Relaxed crystal structures

Zn8GaGe7N16 (P1), relaxed in r2SCAN:
{"group": "P1", "cell": {"a": 7.54, "b": 6.412, "c": 7.54, "alpha": 90.01, "beta": 92.77, "gamma": 89.99}, "sites": [["Zn", "1a", 0.042, 0.625, 0.958], ["Zn", "1a", 0.5445, 0.6258, 0.4579], ["Zn", "1a", 0.2102, 0.3751, 0.2913], ["Zn", "1a", 0.7109, 0.3755, 0.7929], ["Zn", "1a", 0.2934, 0.8773, 0.7075], ["Zn", "1a", 0.7946, 0.8763, 0.2055], ["Zn", "1a", 0.4591, 0.1254, 0.0423], ["Zn", "1a", 0.9612, 0.1259, 0.5419], ["Ga", "1a", 0.0432, 0.126, 0.9606], ["Ge", "1a", 0.5413, 0.1262, 0.4613], ["Ge", "1a", 0.2152, 0.8776, 0.2888], ["Ge", "1a", 0.7139, 0.8737, 0.7896], ["Ge", "1a", 0.2908, 0.3735, 0.71], ["Ge", "1a", 0.7904, 0.3774, 0.21], ["Ge", "1a", 0.4626, 0.6262, 0.0381], ["Ge", "1a", 0.964, 0.6264, 0.538], ["N", "1a", 0.2215, 0.1121, 0.1512], ["N", "1a", 0.715, 0.1105, 0.6462], ["N", "1a", 0.4, 0.889, 0.4636], ["N", "1a", 0.8938, 0.8836, 0.9633], ["N", "1a", 0.4644, 0.3904, 0.8955], ["N", "1a", 0.9644, 0.3912, 0.3952], ["N", "1a", 0.6456, 0.6124, 0.214], ["N", "1a", 0.1482, 0.6111, 0.7126], ["N", "1a", 0.2459, 0.641, 0.1465], ["N", "1a", 0.7465, 0.64, 0.6452], ["N", "1a", 0.4015, 0.363, 0.4937], ["N", "1a", 0.8942, 0.3677, 0.9942], ["N", "1a", 0.4952, 0.8605, 0.896], ["N", "1a", 0.9969, 0.8607, 0.396], ["N", "1a", 0.6505, 0.1408, 0.2447], ["N", "1a", 0.1527, 0.1399, 0.736]]}

Zn16GaGe15N32 (P1), relaxed in r2SCAN:
{"group": "P1", "cell": {"a": 10.899, "b": 9.897, "c": 10.39, "alpha": 58.34, "beta": 90.01, "gamma": 56.58}, "sites": [["Zn", "1a", 0.23, 0.625, 0.188], ["Zn", "1a", 0.7291, 0.6279, 0.1875], ["Zn", "1a", 0.2298, 0.6269, 0.6876], ["Zn", "1a", 0.7278, 0.6293, 0.6861], ["Zn", "1a", 0.2704, 0.3773, 0.064], ["Zn", "1a", 0.7701, 0.3788, 0.0616], ["Zn", "1a", 0.2715, 0.3763, 0.5627], ["Zn", "1a", 0.7705, 0.3782, 0.5618], ["Zn", "1a", 0.3538, 0.8774, 0.0624], ["Zn", "1a", 0.8543, 0.878, 0.0616], ["Zn", "1a", 0.3556, 0.8782, 0.5616], ["Zn", "1a", 0.8534, 0.8799, 0.5607], ["Zn", "1a", 0.1461, 0.127, 0.1878], ["Zn", "1a", 0.6456, 0.1277, 0.1887], ["Zn", "1a", 0.1459, 0.1276, 0.6866], ["Zn", "1a", 0.6445, 0.1276, 0.6868], ["Ga", "1a", 0.4765, 0.1279, 0.4379], ["Ge", "1a", 0.976, 0.1286, 0.4368], ["Ge", "1a", 0.4756, 0.1275, 0.9382], ["Ge", "1a", 0.9756, 0.1282, 0.9372], ["Ge", "1a", 0.0245, 0.8771, 0.3126], ["Ge", "1a", 0.5244, 0.8758, 0.3147], ["Ge", "1a", 0.0246, 0.877, 0.8128], ["Ge", "1a", 0.5234, 0.8799, 0.8126], ["Ge", "1a", 0.1009, 0.3794, 0.3109], ["Ge", "1a", 0.603, 0.375, 0.3129], ["Ge", "1a", 0.1005, 0.3777, 0.8128], ["Ge", "1a", 0.601, 0.3773, 0.8126], ["Ge", "1a", 0.3991, 0.6276, 0.4371], ["Ge", "1a", 0.8988, 0.6282, 0.4372], ["Ge", "1a", 0.3991, 0.6282, 0.9373], ["Ge", "1a", 0.8981, 0.6287, 0.937], ["N", "1a", 0.4782, 0.1122, 0.1251], ["N", "1a", 0.978, 0.113, 0.1241], ["N", "1a", 0.478, 0.1139, 0.6298], ["N", "1a", 0.9781, 0.1128, 0.624], ["N", "1a", 0.0233, 0.8921, 0.4844], ["N", "1a", 0.523, 0.8849, 0.4866], ["N", "1a", 0.0219, 0.8929, 0.9841], ["N", "1a", 0.5213, 0.8916, 0.9867], ["N", "1a", 0.0879, 0.3927, 0.4842], ["N", "1a", 0.5888, 0.3925, 0.4842], ["N", "1a", 0.0874, 0.3926, 0.9843], ["N", "1a", 0.5883, 0.393, 0.9838], ["N", "1a", 0.4121, 0.6123, 0.1245], ["N", "1a", 0.9091, 0.6149, 0.1232], ["N", "1a", 0.4114, 0.6122, 0.6243], ["N", "1a", 0.9114, 0.6136, 0.624], ["N", "1a", 0.2288, 0.6424, 0.3759], ["N", "1a", 0.7295, 0.642, 0.3755], ["N", "1a", 0.229, 0.6428, 0.8753], ["N", "1a", 0.7281, 0.6435, 0.8755], ["N", "1a", 0.265, 0.3704, 0.2599], ["N", "1a", 0.7722, 0.3642, 0.2651], ["N", "1a", 0.2707, 0.363, 0.7667], ["N", "1a", 0.7714, 0.362, 0.7661], ["N", "1a", 0.3682, 0.8624, 0.265], ["N", "1a", 0.8694, 0.8621, 0.2656], ["N", "1a", 0.3687, 0.863, 0.766], ["N", "1a", 0.8693, 0.8623, 0.766], ["N", "1a", 0.1313, 0.1433, 0.3757], ["N", "1a", 0.6378, 0.1415, 0.3745], ["N", "1a", 0.1307, 0.1432, 0.8753], ["N", "1a", 0.6313, 0.1425, 0.8767]]}

CuZn7Ge8N16 (P1), relaxed in r2SCAN:
{"group": "P1", "cell": {"a": 7.475, "b": 6.443, "c": 7.534, "alpha": 89.95, "beta": 92.48, "gamma": 90.13}, "sites": [["Cu", "1a", 0.0385, 0.6225, 0.9588], ["Zn", "1a", 0.5415, 0.6254, 0.4573], ["Zn", "1a", 0.209, 0.3749, 0.2925], ["Zn", "1a", 0.7105, 0.3774, 0.7919], ["Zn", "1a", 0.2909, 0.8733, 0.7094], ["Zn", "1a", 0.7936, 0.8743, 0.2063], ["Zn", "1a", 0.4597, 0.1247, 0.0416], ["Zn", "1a", 0.959, 0.1252, 0.542], ["Ge", "1a", 0.0422, 0.1248, 0.9621], ["Ge", "1a", 0.5395, 0.126, 0.4623], ["Ge", "1a", 0.2119, 0.8744, 0.2892], ["Ge", "1a", 0.713, 0.8754, 0.7885], ["Ge", "1a", 0.2887, 0.3748, 0.7126], ["Ge", "1a", 0.7904, 0.3755, 0.2116], ["Ge", "1a", 0.4599, 0.625, 0.039], ["Ge", "1a", 0.961, 0.6258, 0.5376], ["N", "1a", 0.2141, 0.1098, 0.1479], ["N", "1a", 0.7127, 0.1114, 0.6475], ["N", "1a", 0.3967, 0.8905, 0.4636], ["N", "1a", 0.8989, 0.8922, 0.9612], ["N", "1a", 0.463, 0.3906, 0.8971], ["N", "1a", 0.9621, 0.3903, 0.397], ["N", "1a", 0.6469, 0.6096, 0.2115], ["N", "1a", 0.1432, 0.6082, 0.7125], ["N", "1a", 0.2431, 0.6394, 0.1515], ["N", "1a", 0.7437, 0.6415, 0.6473], ["N", "1a", 0.3983, 0.36, 0.4957], ["N", "1a", 0.903, 0.3598, 0.9941], ["N", "1a", 0.4949, 0.8594, 0.8985], ["N", "1a", 0.994, 0.8608, 0.3983], ["N", "1a", 0.6493, 0.1401, 0.2444], ["N", "1a", 0.1493, 0.1393, 0.7447]]}

AgZn19Ge20N40 (P1), relaxed in r2SCAN:
{"group": "P1", "cell": {"a": 8.446, "b": 9.93, "c": 11.72, "alpha": 102.11, "beta": 72.66, "gamma": 98.22}, "sites": [["Ag", "1a", 0.652, 0.2727, 0.1311], ["Zn", "1a", 0.0565, 0.6852, 0.3426], ["Zn", "1a", 0.4589, 0.0846, 0.5407], ["Zn", "1a", 0.8584, 0.4832, 0.7416], ["Zn", "1a", 0.2633, 0.8818, 0.941], ["Zn", "1a", 0.6425, 0.0146, 0.2581], ["Zn", "1a", 0.0398, 0.4168, 0.4588], ["Zn", "1a", 0.4421, 0.8176, 0.6576], ["Zn", "1a", 0.8427, 0.217, 0.8584], ["Zn", "1a", 0.241, 0.6169, 0.0589], ["Zn", "1a", 0.7078, 0.5834, 0.2911], ["Zn", "1a", 0.1071, 0.9833, 0.4925], ["Zn", "1a", 0.5078, 0.3831, 0.6914], ["Zn", "1a", 0.9105, 0.7844, 0.8904], ["Zn", "1a", 0.3093, 0.1838, 0.0926], ["Zn", "1a", 0.9909, 0.117, 0.3088], ["Zn", "1a", 0.3916, 0.5164, 0.5082], ["Zn", "1a", 0.7927, 0.9166, 0.7077], ["Zn", "1a", 0.192, 0.317, 0.9086], ["Zn", "1a", 0.5921, 0.7161, 0.1081], ["Ge", "1a", 0.9632, 0.0768, 0.0397], ["Ge", "1a", 0.3499, 0.4851, 0.2441], ["Ge", "1a", 0.7548, 0.881, 0.4411], ["Ge", "1a", 0.1544, 0.2808, 0.6418], ["Ge", "1a", 0.5559, 0.6797, 0.8386], ["Ge", "1a", 0.3407, 0.2186, 0.3619], ["Ge", "1a", 0.7443, 0.6187, 0.5593], ["Ge", "1a", 0.1468, 0.0191, 0.7597], ["Ge", "1a", 0.5429, 0.4221, 0.9593], ["Ge", "1a", 0.9452, 0.8188, 0.16], ["Ge", "1a", 0.0052, 0.3814, 0.1902], ["Ge", "1a", 0.4053, 0.7813, 0.3913], ["Ge", "1a", 0.8058, 0.1805, 0.5911], ["Ge", "1a", 0.207, 0.5805, 0.7894], ["Ge", "1a", 0.6078, 0.9758, 0.9889], ["Ge", "1a", 0.6932, 0.3192, 0.4104], ["Ge", "1a", 0.0938, 0.7193, 0.6101], ["Ge", "1a", 0.4953, 0.1198, 0.8102], ["Ge", "1a", 0.8967, 0.5226, 0.0092], ["Ge", "1a", 0.2943, 0.9198, 0.2103], ["N", "1a", 0.8901, 0.9978, 0.1792], ["N", "1a", 0.287, 0.3983, 0.3797], ["N", "1a", 0.6889, 0.7979, 0.5787], ["N", "1a", 0.0894, 0.1982, 0.7795], ["N", "1a", 0.4884, 0.6004, 0.9778], ["N", "1a", 0.2642, 0.1574, 0.5105], ["N", "1a", 0.6679, 0.5565, 0.7075], ["N", "1a", 0.0755, 0.9553, 0.9072], ["N", "1a", 0.4502, 0.3661, 0.1086], ["N", "1a", 0.8668, 0.759, 0.3091], ["N", "1a", 0.919, 0.3105, 0.3344], ["N", "1a", 0.3198, 0.7103, 0.5351], ["N", "1a", 0.7212, 0.1105, 0.7353], ["N", "1a", 0.1222, 0.5112, 0.9334], ["N", "1a", 0.5207, 0.9099, 0.1347], ["N", "1a", 0.6365, 0.2464, 0.5534], ["N", "1a", 0.0362, 0.645, 0.7521], ["N", "1a", 0.4394, 0.0464, 0.953], ["N", "1a", 0.8454, 0.4574, 0.1524], ["N", "1a", 0.2359, 0.8467, 0.3531], ["N", "1a", 0.5686, 0.2081, 0.3143], ["N", "1a", 0.9756, 0.6167, 0.5049], ["N", "1a", 0.3781, 0.0175, 0.7042], ["N", "1a", 0.7751, 0.4169, 0.9061], ["N", "1a", 0.1768, 0.8166, 0.1049], ["N", "1a", 0.5663, 0.926, 0.4106], ["N", "1a", 0.9662, 0.3264, 0.6104], ["N", "1a", 0.3682, 0.7259, 0.8078], ["N", "1a", 0.7816, 0.1107, 0.9979], ["N", "1a", 0.163, 0.5295, 0.2122], ["N", "1a", 0.6441, 0.5038, 0.4479], ["N", "1a", 0.0453, 0.904, 0.6491], ["N", "1a", 0.445, 0.3042, 0.8485], ["N", "1a", 0.8452, 0.7064, 0.0474], ["N", "1a", 0.2434, 0.104, 0.249], ["N", "1a", 0.8974, 0.0389, 0.4664], ["N", "1a", 0.2984, 0.4382, 0.6654], ["N", "1a", 0.6993, 0.8358, 0.8634], ["N", "1a", 0.0988, 0.2388, 0.0658], ["N", "1a", 0.4974, 0.6398, 0.2667]]}

AgMg19Ge20N40 (P1), relaxed in r2SCAN:
{"group": "P1", "cell": {"a": 8.615, "b": 10.064, "c": 11.705, "alpha": 101.47, "beta": 72.69, "gamma": 99.14}, "sites": [["Ag", "1a", 0.6531, 0.2723, 0.1312], ["Mg", "1a", 0.0591, 0.6848, 0.3386], ["Mg", "1a", 0.4614, 0.0852, 0.537], ["Mg", "1a", 0.8608, 0.4845, 0.7385], ["Mg", "1a", 0.2641, 0.8826, 0.9384], ["Mg", "1a", 0.6427, 0.016, 0.2542], ["Mg", "1a", 0.0405, 0.4185, 0.4556], ["Mg", "1a", 0.442, 0.8189, 0.6547], ["Mg", "1a", 0.8424, 0.2187, 0.8564], ["Mg", "1a", 0.2403, 0.6171, 0.0564], ["Mg", "1a", 0.7085, 0.5847, 0.2887], ["Mg", "1a", 0.1079, 0.9849, 0.4898], ["Mg", "1a", 0.5086, 0.3851, 0.6892], ["Mg", "1a", 0.9109, 0.7865, 0.888], ["Mg", "1a", 0.3111, 0.1845, 0.09], ["Mg", "1a", 0.9923, 0.1168, 0.3053], ["Mg", "1a", 0.3933, 0.5169, 0.5052], ["Mg", "1a", 0.7938, 0.9171, 0.7047], ["Mg", "1a", 0.1939, 0.317, 0.9055], ["Mg", "1a", 0.5935, 0.716, 0.1044], ["Ge", "1a", 0.9604, 0.0763, 0.0395], ["Ge", "1a", 0.3502, 0.4832, 0.2433], ["Ge", "1a", 0.7532, 0.8795, 0.4401], ["Ge", "1a", 0.1527, 0.2795, 0.6411], ["Ge", "1a", 0.5536, 0.6784, 0.8383], ["Ge", "1a", 0.3405, 0.2194, 0.3619], ["Ge", "1a", 0.7456, 0.6199, 0.5599], ["Ge", "1a", 0.1478, 0.0201, 0.7601], ["Ge", "1a", 0.5457, 0.422, 0.9597], ["Ge", "1a", 0.9458, 0.8192, 0.1603], ["Ge", "1a", 0.0042, 0.3789, 0.1891], ["Ge", "1a", 0.4043, 0.7794, 0.3902], ["Ge", "1a", 0.8047, 0.1787, 0.5901], ["Ge", "1a", 0.2053, 0.5787, 0.7887], ["Ge", "1a", 0.6053, 0.9746, 0.9884], ["Ge", "1a", 0.6955, 0.3218, 0.4111], ["Ge", "1a", 0.0947, 0.7205, 0.6106], ["Ge", "1a", 0.4959, 0.1205, 0.8105], ["Ge", "1a", 0.897, 0.523, 0.0106], ["Ge", "1a", 0.2946, 0.9202, 0.2109], ["N", "1a", 0.8893, 0.9935, 0.1775], ["N", "1a", 0.2869, 0.3941, 0.3781], ["N", "1a", 0.6878, 0.7939, 0.577], ["N", "1a", 0.0884, 0.1939, 0.7778], ["N", "1a", 0.4871, 0.595, 0.9761], ["N", "1a", 0.2647, 0.1608, 0.5121], ["N", "1a", 0.6675, 0.56, 0.7098], ["N", "1a", 0.074, 0.9595, 0.9096], ["N", "1a", 0.4547, 0.3673, 0.1112], ["N", "1a", 0.8665, 0.7619, 0.3112], ["N", "1a", 0.9145, 0.3088, 0.3342], ["N", "1a", 0.315, 0.7089, 0.5346], ["N", "1a", 0.7163, 0.1095, 0.735], ["N", "1a", 0.1168, 0.5092, 0.933], ["N", "1a", 0.5152, 0.9079, 0.1344], ["N", "1a", 0.6406, 0.2469, 0.5535], ["N", "1a", 0.0402, 0.6457, 0.7527], ["N", "1a", 0.4425, 0.0458, 0.9529], ["N", "1a", 0.8505, 0.4581, 0.1543], ["N", "1a", 0.2397, 0.8466, 0.3538], ["N", "1a", 0.5662, 0.2102, 0.3176], ["N", "1a", 0.9731, 0.6179, 0.5084], ["N", "1a", 0.3755, 0.0189, 0.7072], ["N", "1a", 0.7731, 0.4185, 0.9096], ["N", "1a", 0.1738, 0.817, 0.1086], ["N", "1a", 0.5661, 0.9222, 0.4109], ["N", "1a", 0.966, 0.3224, 0.6111], ["N", "1a", 0.3673, 0.7219, 0.8087], ["N", "1a", 0.7776, 0.1089, 1.0016], ["N", "1a", 0.1646, 0.5234, 0.2129], ["N", "1a", 0.646, 0.5022, 0.4503], ["N", "1a", 0.0468, 0.9023, 0.6514], ["N", "1a", 0.4473, 0.3022, 0.851], ["N", "1a", 0.847, 0.7042, 0.0493], ["N", "1a", 0.2447, 0.1015, 0.2513], ["N", "1a", 0.8927, 0.0376, 0.4689], ["N", "1a", 0.2936, 0.437, 0.6678], ["N", "1a", 0.6936, 0.835, 0.8663], ["N", "1a", 0.0946, 0.237, 0.0684], ["N", "1a", 0.4932, 0.6387, 0.2692]]}

Ca15AgGe16N32 (I-4), relaxed in r2SCAN:
{"group": "I-4", "cell": {"a": 10.779, "c": 14.494}, "sites": [["Ag", "2a", 0, 0, 0], ["Ca", "2b", 0, 0, 0.5], ["Ca", "4f", 0, 0.5, 0.0139], ["Ca", "8g", 0.2426, 0.2549, 0.2508], ["Ca", "8g", -0.002, 0.2372, 0.1122], ["Ca", "8g", 0.0011, 0.2529, 0.6354], ["Ge", "4e", 0, 0, 0.2501], ["Ge", "2c", 0, 0.5, 0.25], ["Ge", "2d", 0, 0.5, 0.75], ["Ge", "8g", 0.2521, 0.2517, -0.0021], ["Ge", "8g", 0.2503, -0.0041, 0.1251], ["Ge", "8g", 0.2507, 0.0032, 0.6262], ["N", "8g", 0.1681, 0.1175, 0.0557], ["N", "8g", 0.6618, 0.1248, 0.0607], ["N", "8g", 0.1671, 0.627, 0.0677], ["N", "8g", 0.1634, 0.1296, 0.5662], ["N", "8g", 0.4139, 0.3711, 0.3074], ["N", "8g", 0.9111, 0.3834, 0.3194], ["N", "8g", 0.4161, 0.8686, 0.3074], ["N", "8g", 0.417, 0.3743, 0.8124]]}

CuZn7SnGe7N15 (P1), no spin, relaxed in r2SCAN:
{"group": "P1", "cell": {"a": 7.574, "b": 6.46, "c": 7.449, "alpha": 90.32, "beta": 92.65, "gamma": 89.77}, "sites": [["Cu", "1a", 0.0726, 0.6278, 0.9145], ["Zn", "1a", 0.5396, 0.6236, 0.458], ["Zn", "1a", 0.207, 0.377, 0.2847], ["Zn", "1a", 0.7074, 0.3723, 0.7956], ["Zn", "1a", 0.3039, 0.8967, 0.713], ["Zn", "1a", 0.7983, 0.8694, 0.2063], ["Zn", "1a", 0.4597, 0.1262, 0.0472], ["Zn", "1a", 0.9561, 0.1225, 0.5383], ["Ge", "1a", 0.0371, 0.1231, 0.9617], ["Ge", "1a", 0.5377, 0.1277, 0.4628], ["Ge", "1a", 0.2127, 0.8756, 0.2825], ["Ge", "1a", 0.711, 0.874, 0.7923], ["Ge", "1a", 0.2853, 0.3784, 0.7223], ["Ge", "1a", 0.794, 0.3749, 0.209], ["Ge", "1a", 0.4648, 0.625, 0.0418], ["Sn", "1a", 0.9806, 0.6219, 0.5693], ["N", "1a", 0.2149, 0.1098, 0.1425], ["N", "1a", 0.7113, 0.1077, 0.6475], ["N", "1a", 0.3948, 0.8908, 0.4629], ["N", "1a", 0.9045, 0.8813, 0.9566], ["N", "1a", 0.4649, 0.388, 0.9003], ["N", "1a", 0.9674, 0.3778, 0.3921], ["N", "1a", 0.6504, 0.6093, 0.2139], ["N", "1a", 0.2461, 0.6402, 0.1406], ["N", "1a", 0.7274, 0.6377, 0.6549], ["N", "1a", 0.3921, 0.3629, 0.4985], ["N", "1a", 0.9012, 0.3585, 0.9899], ["N", "1a", 0.4953, 0.8612, 0.9024], ["N", "1a", 1.001, 0.8657, 0.394], ["N", "1a", 0.6503, 0.1406, 0.2454], ["N", "1a", 0.1468, 0.1409, 0.7434]]}

CuZn19SnGe19N40 (P1), relaxed in r2SCAN:
{"group": "P1", "cell": {"a": 8.441, "b": 9.914, "c": 11.768, "alpha": 101.94, "beta": 72.42, "gamma": 98.07}, "sites": [["Cu", "1a", 0.6551, 0.2806, 0.1458], ["Zn", "1a", 0.058, 0.6837, 0.3427], ["Zn", "1a", 0.4589, 0.0833, 0.5416], ["Zn", "1a", 0.8584, 0.4818, 0.7381], ["Zn", "1a", 0.2592, 0.8831, 0.9419], ["Zn", "1a", 0.6419, 0.0183, 0.2585], ["Zn", "1a", 0.0429, 0.4176, 0.4601], ["Zn", "1a", 0.4417, 0.8169, 0.6578], ["Zn", "1a", 0.8387, 0.2101, 0.8556], ["Zn", "1a", 0.2441, 0.6182, 0.0594], ["Zn", "1a", 0.7039, 0.5844, 0.2969], ["Zn", "1a", 0.1084, 0.9832, 0.4927], ["Zn", "1a", 0.5078, 0.3831, 0.6916], ["Zn", "1a", 0.9096, 0.7873, 0.8912], ["Zn", "1a", 0.3098, 0.1835, 0.092], ["Zn", "1a", 0.9932, 0.1166, 0.3106], ["Zn", "1a", 0.3919, 0.5163, 0.5074], ["Zn", "1a", 0.7913, 0.9148, 0.7075], ["Zn", "1a", 0.1916, 0.3128, 0.9075], ["Zn", "1a", 0.5883, 0.7193, 0.1099], ["Ge", "1a", 0.955, 0.0816, 0.0415], ["Ge", "1a", 0.3549, 0.4805, 0.2398], ["Ge", "1a", 0.7547, 0.8804, 0.4411], ["Ge", "1a", 0.1555, 0.2803, 0.6407], ["Ge", "1a", 0.5561, 0.681, 0.841], ["Ge", "1a", 0.345, 0.2203, 0.3609], ["Ge", "1a", 0.7442, 0.6193, 0.5609], ["Ge", "1a", 0.1445, 0.0189, 0.7601], ["Ge", "1a", 0.5382, 0.4156, 0.9576], ["Ge", "1a", 0.9441, 0.8243, 0.1625], ["Ge", "1a", 0.0051, 0.3765, 0.1957], ["Ge", "1a", 0.405, 0.7806, 0.3909], ["Ge", "1a", 0.806, 0.1791, 0.5904], ["Ge", "1a", 0.211, 0.5803, 0.7883], ["Ge", "1a", 0.6065, 0.9812, 0.9903], ["Ge", "1a", 0.6949, 0.3197, 0.4123], ["Ge", "1a", 0.0939, 0.7191, 0.6112], ["Ge", "1a", 0.4932, 0.1176, 0.809], ["Sn", "1a", 0.8895, 0.5163, 0.0103], ["Ge", "1a", 0.294, 0.9208, 0.2109], ["N", "1a", 0.8898, 1.0035, 0.1818], ["N", "1a", 0.2895, 0.3992, 0.3784], ["N", "1a", 0.6884, 0.798, 0.5786], ["N", "1a", 0.0875, 0.1977, 0.7785], ["N", "1a", 0.4911, 0.5986, 0.9789], ["N", "1a", 0.2677, 0.1575, 0.5087], ["N", "1a", 0.6669, 0.558, 0.7088], ["N", "1a", 0.0697, 0.9593, 0.9093], ["N", "1a", 0.4665, 0.359, 0.1075], ["N", "1a", 0.867, 0.7576, 0.3089], ["N", "1a", 0.9219, 0.3095, 0.34], ["N", "1a", 0.3204, 0.7105, 0.5351], ["N", "1a", 0.7189, 0.1069, 0.7328], ["N", "1a", 0.1381, 0.5095, 0.931], ["N", "1a", 0.5201, 0.9131, 0.1356], ["N", "1a", 0.6358, 0.2451, 0.5538], ["N", "1a", 0.0362, 0.6447, 0.754], ["N", "1a", 0.4361, 0.0458, 0.9523], ["N", "1a", 0.8236, 0.4357, 0.1673], ["N", "1a", 0.2354, 0.846, 0.3529], ["N", "1a", 0.5772, 0.218, 0.3081], ["N", "1a", 0.9763, 0.6171, 0.5062], ["N", "1a", 0.3758, 0.0157, 0.7041], ["N", "1a", 0.7662, 0.4049, 0.8939], ["N", "1a", 0.176, 0.8181, 0.1062], ["N", "1a", 0.5664, 0.9261, 0.4094], ["N", "1a", 0.9673, 0.3245, 0.6089], ["N", "1a", 0.3687, 0.7274, 0.8087], ["N", "1a", 0.7685, 0.1257, 0.008], ["N", "1a", 0.1634, 0.5261, 0.2107], ["N", "1a", 0.6446, 0.5042, 0.4513], ["N", "1a", 0.0446, 0.9038, 0.6496], ["N", "1a", 0.4408, 0.3011, 0.8466], ["N", "1a", 0.8403, 0.7191, 0.0523], ["N", "1a", 0.246, 0.1058, 0.2496], ["N", "1a", 0.8983, 0.0371, 0.4663], ["N", "1a", 0.2992, 0.4379, 0.6635], ["N", "1a", 0.6981, 0.8389, 0.8656], ["N", "1a", 0.0978, 0.2391, 0.0672], ["N", "1a", 0.4969, 0.6387, 0.266]]}
